Relaxed structures from a DFT study of N on O's site in a stack of amorphous HfO2 between TiN(111) electrodes with 5.2 more O per nm²

They can include metastable forms and reference structures, such as a clean host or a free molecule. Learned potentials proposed many of the starting structures, and made any amorphous part.

A periodic cell (Hf53N45O118Ti60), relaxed in r2SCAN:
276
Lattice="10.79 0 0 0.415 10.782 0 -0.3295 0.1799 26.0816" pbc="T T T"
Ti 8.038 1.776 0.026
Ti 6.715 6.785 0.038
Ti 4.742 8.96 0.035
Ti 7.61 9.733 0.022
Ti 5.91 3.94 0.057
N 8.466 0.097 1.11
N 0.542 0.807 1.096
N 3.425 1.517 1.086
N 6.342 2.232 1.1
N 9.255 2.98 1.128
N 1.358 3.701 1.064
N 4.238 4.427 1.071
N 7.198 5.112 1.115
N 10.086 5.854 1.106
N 2.212 6.582 1.071
N 5.1 7.289 1.149
N 8 8.008 1.102
N 10.91 8.713 1.064
N 3.033 9.473 1.064
N 5.963 10.176 1.135
Ti 6.767 0.583 2.309
Ti 9.679 1.284 2.276
Ti 1.782 2.002 2.268
Ti 4.691 2.725 2.282
Ti 7.585 3.446 2.308
Ti 10.5 4.181 2.282
Ti 2.616 4.899 2.253
Ti 5.504 5.607 2.294
Ti 8.423 6.324 2.298
Ti 0.541 7.054 2.251
Ti 3.451 7.757 2.277
Ti 6.362 8.481 2.318
Ti 9.267 9.2 2.299
Ti 1.378 9.927 2.275
Ti 4.28 10.648 2.282
N 2.21 0.334 3.536
N 0.128 2.486 3.533
N 3.034 3.199 3.524
N 0.951 5.368 3.529
N 3.862 6.088 3.541
N 9.67 7.523 3.543
N 1.79 8.252 3.525
N 10.51 10.394 3.545
N 5.115 1.046 3.566
N 8.018 1.767 3.562
N 5.942 3.917 3.559
N 8.843 4.64 3.561
N 6.772 6.8 3.57
N 4.699 8.974 3.558
N 7.607 9.67 3.573
Ti 8.434 0.098 4.822
Ti 0.548 0.803 4.793
Ti 3.455 1.511 4.824
Ti 6.353 2.233 4.838
Ti 9.259 2.952 4.82
Ti 1.386 3.666 4.78
Ti 4.285 4.393 4.773
Ti 7.2 5.138 4.83
Ti 10.068 5.845 4.797
Ti 2.198 6.567 4.766
Ti 5.113 7.295 4.827
Ti 8.013 7.982 4.846
Ti 10.928 8.715 4.805
Ti 3.052 9.437 4.816
Ti 5.956 10.157 4.848
N 2.617 4.855 5.905
N 6.79 0.562 6.01
N 9.661 1.298 5.989
N 1.805 2.016 5.975
N 4.702 2.705 6.008
N 7.603 3.45 6.023
N 10.503 4.154 6.007
N 5.535 5.612 5.987
N 8.415 6.297 6.019
N 0.534 7.058 5.952
N 3.467 7.772 5.969
N 9.279 9.189 6.002
N 1.369 9.888 6.01
N 4.31 10.632 6.046
N 6.372 8.464 6.082
Ti 1 5.393 7.013
Ti 3.824 6.04 7.005
Ti 2.197 0.343 7.084
Ti 0.158 2.433 7.099
Ti 3.065 3.239 7.112
Ti 5.91 3.93 7.142
Ti 9.666 7.482 7.062
Ti 1.842 8.187 7.087
Ti 7.645 9.703 7.15
Ti 10.475 10.444 7.114
Ti 5.192 1.04 7.183
Ti 7.988 1.768 7.165
Ti 8.818 4.646 7.19
Ti 6.774 6.731 7.219
Ti 4.686 8.948 7.193
O 1.395 3.665 8.226
O 3.444 1.508 8.355
O 6.403 2.382 8.419
O 9.271 2.917 8.409
O 4.226 4.486 8.356
O 4.996 7.192 8.393
O 2.981 9.444 8.413
O 0.509 0.791 8.53
O 7.149 4.986 8.503
O 10.202 5.873 8.505
O 10.948 8.715 8.456
O 6.108 10.021 8.45
O 8.551 0.186 8.612
O 2.209 6.288 8.569
O 8.152 8.085 8.63
Hf 1.438 9.894 9.662
Hf 0.86 4.768 9.789
Hf 3.955 6.151 9.754
Hf 9.526 1.549 9.91
Hf 9.939 7.563 9.874
Hf 6.769 3.685 10.119
Hf 3.648 1.085 10.243
Hf 7.086 9.243 10.185
O 0.009 3.168 10.631
O 5.135 2.378 10.811
O 5.222 4.969 10.847
O 7.816 2.026 10.886
O 5.537 10.583 10.888
O 10.815 6.19 10.98
O 5.875 7.931 11.021
O 10.648 0.281 11.069
O 3.22 7.403 11.14
O 0.72 8.574 11.078
O 2.924 10.327 11.053
O 2.37 4.968 11.232
O 8.657 8.165 11.213
O 2.619 2.375 11.327
O 7.962 5.034 11.369
O 7.793 10.263 11.943
Hf 4.402 8.998 12.001
Hf 6.28 1.212 12.204
Hf 4.104 3.582 12.251
Hf 1.499 6.834 12.27
Hf 0.971 3.016 12.491
Hf 6.328 5.855 12.455
Hf 0.996 10.104 12.782
O 9.822 2.577 13.028
O 0.281 4.875 13.026
Hf 9.017 4.53 13.116
O 2.526 8.733 13.068
Hf 8.729 8.886 13.171
O 1.31 1.106 13.316
O 5.19 10.39 13.348
O 4.842 2.182 13.549
O 4.813 4.984 13.52
O 7.47 7.29 13.478
O 10.691 7.93 13.454
O 4.877 7.704 13.597
O 9.995 10.515 13.696
O 2.478 3.377 13.937
O 7.044 1.334 14.176
O 2.073 6.46 14.23
Hf 9.125 1.523 14.647
Hf 6.217 3.604 14.558
O 8.362 3.473 14.772
O 9.279 5.79 14.798
Hf 3.271 8.181 14.945
O 7.613 9.466 14.881
Hf 5.432 0.218 15.099
Hf 2.106 1.445 15.218
Hf 6.335 7.563 15.173
O 2.155 10.031 15.176
Hf 0.102 6.819 15.356
Hf 2.889 4.785 15.542
O 6.617 5.619 15.592
O 0.063 1.403 15.742
O 5.058 9.138 15.763
O 4.652 3.899 15.868
O 4.115 6.642 15.946
O 3.887 0.995 16.069
O 10.157 8.672 16.056
O 0.992 5.211 16.288
Hf 8.467 4.794 16.46
O 1.752 7.663 16.451
O 8.44 1.102 16.592
O 2.187 2.932 16.553
O 6.944 3.346 16.768
Hf 8.597 9.81 16.848
Hf 1.152 9.558 16.908
O 7.183 8.182 17.031
O 6.679 10.82 17.192
O 9.835 3.512 17.295
O 9.768 6.237 17.382
Hf 5.404 4.835 17.576
O 1.62 0.538 17.655
O 3.26 5.06 17.679
O 3.363 9.08 17.679
Hf 10.523 1.66 17.859
Hf 5.392 9.259 17.935
O 10.382 10.454 17.863
O 7.328 5.497 17.975
Hf 2.995 7.046 18.126
Hf 7.115 1.893 18.199
Hf 3.15 1.975 18.217
O 5.123 2.826 18.324
Hf 0.442 4.766 18.25
O 5.063 7.085 18.313
Hf 8.256 7.16 18.598
O 8.569 9.24 18.834
O 1.152 8.771 18.866
O 1.039 2.858 19.01
O 4.542 10.897 18.993
O 9.002 1.727 19.247
O 1.538 6.1 19.351
Hf 2.645 10.153 19.512
O 7.23 3.443 19.73
O 9.861 4.727 19.845
O 5.115 5.065 19.804
O 6.275 1.124 19.898
O 5.95 8.886 19.878
Hf 10.3 9.523 19.906
O 0.518 0.318 20.135
O 3.372 2.798 20.084
O 3.375 7.901 20.097
O 7.491 6.682 20.333
Hf 5.338 3.097 20.45
Hf 5.338 6.91 20.547
Hf 8.894 3.164 20.786
Hf 1.754 1.908 20.918
Hf 5.57 10.629 20.952
Hf 9.488 6.386 21.133
Hf 1.927 6.853 21.227
O 0.092 7.916 21.151
O 3.262 10.826 21.477
O -0.091 2.643 21.852
O 4.936 1.621 22.01
O 3.662 6.102 21.968
O 10.077 10.24 22.003
O 8.537 4.754 22.146
O 0.611 5.566 22.16
O 7.305 10.26 22.2
O 7.773 2.133 22.334
O 5.625 4.085 22.416
O 5.067 9.107 22.419
O 2.5 3.368 22.451
O 6.234 6.828 22.464
O 8.879 7.678 22.622
O 1.892 8.444 22.557
Hf 8.457 0.46 23.198
Hf 7.06 8.522 23.167
Hf 10.715 8.617 23.226
Hf 0.68 3.839 23.298
Hf 3.781 4.68 23.348
Hf 3.378 9.539 23.308
Hf 7.121 5.287 23.401
Hf 5.971 2.284 23.523
O 8.91 9.475 24.499
O 2.225 5.035 24.649
O 0.981 9.974 24.615
O 6.6 0.738 24.686
O 4.385 2.972 24.695
O 7.178 3.642 24.729
O 5.179 5.64 24.712
O 9.319 1.433 24.785
O 1.336 2.336 24.751
O 10.167 4.341 24.8
O 7.966 6.489 24.804
O 0.162 7.293 24.77
O 3.253 8.068 24.795
O 3.929 10.812 24.778
O 6.113 8.666 24.911
Ti 1.816 0.578 25.963
Ti -0.232 2.64 26.044
Ti 2.673 3.342 26.037
Ti 0.605 5.61 26.016
Ti 3.549 6.36 26.025
Ti 9.313 7.653 26.045
Ti 1.481 8.437 26.024
Ti 10.236 10.581 26.03
Ti 4.734 1.208 26.053
Ti 8.567 4.819 26.072
